Relaxed structures: Pm-3m RuAl(110) on P63/mcm Ti5Si3(10-10)

3 cells of RuAl(110) on 1 of Ti5Si3(10-10), with [1-11] along [0001]; the film is strained by +2.0% and −1.1% in the plane and −0.2% along its normal. The learned potential PET-MAD placed the film on the substrate, for up to three pairs of terminations. DFT then relaxed up to 6 Å on each side of the interface, with the rest of the substrate held and the rest of the film rigid, and the same atoms of each slab alone.

The slab of P63/mcm Ti5Si3(10-10) alone (12 Si and 20 Ti atoms), relaxed in r2SCAN+rVV10:
32
Lattice="5.1035 0 0 0 7.44 0 0 0 25.6" pbc="T T F"
Si 1.276 2.251 7.077
Si 3.826 5.204 7.076
Ti 0 0.006 7.445
Ti 2.55 0.009 7.447
Ti 3.833 2.777 7.934
Ti 1.278 4.681 7.919
Si 3.83 0.818 9.579
Ti 1.277 1.898 9.614
Ti 3.825 5.544 9.614
Si 1.274 6.625 9.577
Ti 3.826 2.793 11.194
Ti 1.274 4.647 11.191
Ti 0.001 0 11.722
Ti 2.552 0.001 11.721
Si 1.276 2.261 12.102
Si 3.828 5.179 12.102
Si 3.828 1.459 13.492
Si 1.276 5.981 13.492
Ti 0 3.72 13.89
Ti 2.552 3.72 13.89
Ti 1.276 0.927 14.409
Ti 3.827 6.513 14.409
Ti 3.828 1.864 15.994
Si 1.277 2.898 16.037
Si 3.826 4.542 16.037
Ti 1.275 5.576 15.994
Ti 1.277 0.929 17.642
Ti 3.828 6.512 17.642
Ti 0 3.721 18.168
Ti 2.552 3.72 18.169
Si 3.829 1.469 18.531
Si 1.277 5.971 18.531

The strained slab of Pm-3m RuAl(110) alone (18 Al and 18 Ru atoms), relaxed in r2SCAN+rVV10:
36
Lattice="5.1035 0 0 0 7.44 0 0 0 24" pbc="T T F"
Al 1.707 2.47 6.799
Ru 4.258 2.469 6.765
Ru 0.856 4.949 6.765
Al 3.408 4.949 6.799
Al 0.005 7.429 6.799
Ru 2.557 7.429 6.765
Al 3.408 1.229 8.842
Al 0.005 3.709 8.842
Al 1.706 6.189 8.842
Ru 0.856 1.229 8.876
Ru 2.557 3.709 8.876
Ru 4.258 6.189 8.876
Ru 4.258 2.469 10.939
Ru 0.856 4.949 10.939
Ru 2.557 7.429 10.939
Al 1.706 2.469 10.957
Al 3.407 4.949 10.957
Al 0.005 7.429 10.957
Al 3.406 1.229 13.037
Al 0.004 3.709 13.037
Al 1.705 6.189 13.037
Ru 0.856 1.229 13.052
Ru 2.557 3.709 13.052
Ru 4.258 6.189 13.052
Al 1.706 2.469 15.148
Ru 4.258 2.469 15.115
Ru 0.856 4.949 15.115
Al 3.408 4.949 15.148
Al 0.005 7.429 15.148
Ru 2.557 7.429 15.115
Ru 0.859 1.232 17.211
Al 3.408 1.232 17.177
Al 0.006 3.712 17.177
Ru 2.56 3.712 17.211
Al 1.707 6.192 17.177
Ru 4.261 6.192 17.211

The interface (18 Al, 18 Ru, 12 Si and 20 Ti atoms), relaxed in r2SCAN+rVV10:
68
Lattice="5.1035 0 0 0 7.44 0 0 0 38.4" pbc="T T F"
Si 1.265 2.916 7.461
Si 3.837 4.53 7.462
Ti 3.82 1.917 7.565
Ti 1.281 5.529 7.564
Ti 1.275 0.944 9.044
Ti 3.829 6.496 9.044
Ti 0 3.72 9.613
Ti 2.552 3.721 9.605
Si 3.826 1.449 9.995
Si 1.276 5.991 9.994
Si 1.278 2.254 11.37
Si 3.828 5.185 11.371
Ti 0 0 11.762
Ti 2.552 0 11.761
Ti 3.828 2.79 12.279
Ti 1.276 4.65 12.279
Si 3.819 0.804 13.902
Ti 1.271 1.857 13.883
Ti 3.832 5.584 13.883
Si 1.283 6.637 13.901
Ti 3.82 2.794 15.484
Ti 1.278 4.649 15.487
Ti 2.55 0.001 16.079
Ti 5.103 7.438 16.064
Si 1.26 2.29 16.368
Si 3.837 5.151 16.369
Si 3.871 1.486 17.848
Si 1.233 5.958 17.859
Ti 2.55 3.719 18.167
Ti 5.101 3.722 18.216
Ti 1.349 0.948 18.544
Ti 3.754 6.498 18.544
Ru 4.198 2.368 20.182
Ru 0.889 5.064 20.191
Ru 2.543 7.434 20.511
Al 1.634 2.581 20.662
Al 3.454 4.854 20.661
Al 5.097 7.438 20.767
Al 3.413 1.263 22.639
Ru 2.544 3.717 22.627
Al 5.096 3.717 22.587
Al 1.674 6.17 22.642
Ru 0.845 1.27 22.664
Ru 4.242 6.164 22.664
Ru 4.253 2.49 24.729
Ru 0.835 4.943 24.73
Ru 2.544 7.437 24.72
Al 1.708 2.48 24.763
Al 3.379 4.954 24.763
Al 5.096 7.437 24.752
Ru 0.843 1.237 26.845
Al 3.393 1.237 26.831
Ru 2.544 3.717 26.845
Al 5.094 3.717 26.831
Al 1.692 6.197 26.831
Ru 4.245 6.197 26.845
Al 1.693 2.477 28.941
Ru 4.245 2.477 28.908
Ru 0.843 4.957 28.908
Al 3.395 4.957 28.941
Ru 2.544 7.437 28.908
Al 5.096 7.437 28.941
Ru 0.846 1.24 31.004
Al 3.395 1.24 30.971
Ru 2.547 3.72 31.004
Al 5.097 3.72 30.971
Al 1.694 6.2 30.971
Ru 4.248 6.2 31.004

The interface (18 Al, 18 Ru, 12 Si and 20 Ti atoms), relaxed in r2SCAN+rVV10:
68
Lattice="5.1035 0 0 0 7.44 0 0 0 38.4" pbc="T T F"
Ti 1.276 1.011 7.402
Ti 3.826 6.434 7.401
Ti 0.002 3.72 7.829
Ti 2.549 3.722 7.827
Si 3.829 1.453 8.046
Si 1.275 5.988 8.05
Si 1.278 2.285 9.592
Si 3.829 5.155 9.591
Ti 0 0.001 9.889
Ti 2.552 0 9.888
Ti 3.828 2.781 10.473
Ti 1.276 4.658 10.473
Si 3.828 0.802 12.059
Ti 1.276 1.86 12.059
Ti 3.828 5.58 12.059
Si 1.276 6.638 12.059
Ti 3.815 2.793 13.656
Ti 1.289 4.646 13.656
Ti 0 0 14.172
Ti 2.552 0 14.196
Si 1.246 2.267 14.592
Si 3.859 5.173 14.592
Si 3.859 1.45 15.939
Si 1.246 5.989 15.939
Ti 2.553 3.72 16.358
Ti 0.001 3.72 16.452
Ti 1.315 0.931 16.878
Ti 3.79 6.508 16.878
Ti 3.952 1.851 18.404
Ti 1.155 5.589 18.404
Si 1.368 2.862 18.535
Si 3.738 4.577 18.535
Ru 0.86 1.257 20.253
Ru 4.248 6.18 20.254
Ru 2.554 3.719 20.421
Al 0.002 3.719 20.67
Al 3.403 1.178 20.835
Al 1.705 6.259 20.836
Al 1.701 2.474 22.629
Al 3.408 4.963 22.629
Ru 4.272 2.486 22.699
Ru 0.837 4.95 22.7
Al 0.003 7.438 22.651
Ru 2.555 7.438 22.765
Ru 0.867 1.237 24.766
Al 3.424 1.258 24.825
Al 0.003 3.718 24.809
Ru 2.555 3.718 24.753
Al 1.685 6.179 24.825
Ru 4.242 6.199 24.766
Al 1.703 2.478 26.882
Ru 4.256 2.478 26.896
Ru 0.854 4.958 26.896
Al 3.404 4.958 26.882
Al 0.002 7.439 26.882
Ru 2.555 7.438 26.896
Ru 0.854 1.239 28.959
Al 3.406 1.239 28.992
Al 0.003 3.719 28.992
Ru 2.555 3.719 28.959
Al 1.704 6.199 28.992
Ru 4.256 6.199 28.959
Al 0.004 0.001 31.021
Al 1.705 2.481 31.021
Al 3.406 4.961 31.021
Ru 2.558 0.001 31.055
Ru 4.259 2.481 31.055
Ru 0.857 4.961 31.055
